Relaxed structures: BaTiO3/BiScO3 on AgNbO3(001)

Each layer is strained to the substrate's lattice, and an alloy is one ordered cell. In a superlattice, the layers' middles were held while the interfaces relaxed.

A superlattice of the two layers (Ba11Bi13O72Sc13Ti11), relaxed in r2SCAN:
120
Lattice="5.555 0 0 0 5.555 0 0 0 49.017" pbc="T T T"
O 4.469 3.979 0.039
O 4.013 1.153 0.068
O 0.098 0.002 1.948
Ba 5.551 2.749 2.041
Ba 2.782 5.529 2.034
O 2.708 2.794 2.091
O 4.166 1.41 4.02
Ti 2.784 2.721 4.01
O 4.167 4.199 4.022
O 1.392 1.389 4.07
O 1.364 4.182 4.073
Ti 0.025 5.5 4.082
O 5.546 0.001 6.055
Ba 0.001 2.766 6.075
O 2.785 2.78 6.094
Ba 2.783 5.545 6.075
Ti 0 0 8.088
O 1.389 1.389 8.088
O 4.166 1.389 8.088
Ti 2.777 2.777 8.088
O 1.389 4.166 8.088
O 4.166 4.166 8.088
O 0 0 10.111
Ba 2.777 0 10.111
Ba 0 2.777 10.111
O 2.778 2.777 10.111
Ti 0 0 12.133
O 1.389 1.389 12.133
O 4.166 1.389 12.133
Ti 2.777 2.777 12.133
O 1.389 4.166 12.133
O 4.166 4.166 12.133
O 0 0 14.155
Ba 2.778 0 14.155
Ba 0 2.778 14.155
O 2.777 2.778 14.155
Ti 0.033 0.016 16.162
O 1.364 1.37 16.164
O 4.147 1.379 16.174
Ti 2.807 2.796 16.17
O 1.365 4.154 16.159
O 4.14 4.151 16.171
Ba 2.781 0.012 18.192
Ba 0.003 2.785 18.177
O 2.746 2.767 18.176
O 0.008 5.529 18.183
O 4.155 1.339 20.136
Ti 0.021 0.072 20.179
O 1.352 1.336 20.23
Ti 2.804 2.862 20.19
O 1.379 4.121 20.249
O 4.139 4.112 20.172
O 2.876 2.553 22.174
Ba 0.06 2.846 22.21
O 5.273 5.554 22.195
Bi 3.032 0.268 22.35
O 1.848 4.567 23.924
O 3.839 1.026 24.314
O 1.043 1.776 24.327
Sc 2.764 2.804 24.333
Sc 0.133 5.538 24.354
O 4.538 3.843 24.778
Bi 0.048 2.593 26.324
O 0.613 0.058 26.426
O 2.226 3.059 26.414
Bi 2.845 5.292 26.387
O 4.45 3.898 27.928
O 3.783 1.051 28.018
Sc 5.534 0.013 28.446
Sc 2.816 2.784 28.478
O 1.039 1.737 28.886
O 1.727 4.501 28.894
Bi 2.724 0.207 30.475
O 3.402 2.645 30.502
Bi 0.081 2.988 30.498
O 4.942 5.409 30.497
O 1.041 1.718 32.081
O 1.736 4.496 32.081
Sc 0 0 32.541
Sc 2.777 2.777 32.541
O 3.819 1.059 33.001
O 4.514 3.837 33.001
O 0.613 0.152 34.6
Bi 5.498 2.573 34.6
O 2.164 2.929 34.6
Bi 2.835 5.35 34.6
O 3.819 1.059 36.2
O 4.514 3.837 36.2
Sc 0 0 36.66
Sc 2.777 2.777 36.66
O 1.041 1.718 37.12
O 1.736 4.496 37.12
Bi 2.72 0.205 38.719
O 3.391 2.626 38.719
Bi 0.057 2.982 38.719
O 4.942 5.403 38.719
O 1.044 1.717 40.307
O 1.731 4.496 40.311
Sc 0 0.006 40.771
Sc 2.774 2.783 40.771
O 3.816 1.065 41.238
O 4.51 3.844 41.245
O 0.622 0.159 42.819
Bi 5.488 2.589 42.843
O 2.158 2.935 42.82
Bi 2.836 5.367 42.836
O 3.828 1.065 44.431
O 4.557 3.819 44.491
Sc 0.028 0.03 44.877
Sc 2.748 2.788 44.867
O 1.748 4.515 45.336
O 1.094 1.696 45.373
Bi 2.693 0.242 46.949
O 3.318 2.65 46.889
O 5.033 5.389 46.921
Bi 5.515 3.086 46.981
O 1.571 4.447 48.602
O 1.152 1.546 48.652
Sc 2.8 2.822 48.924
Ti 5.48 0.05 48.999
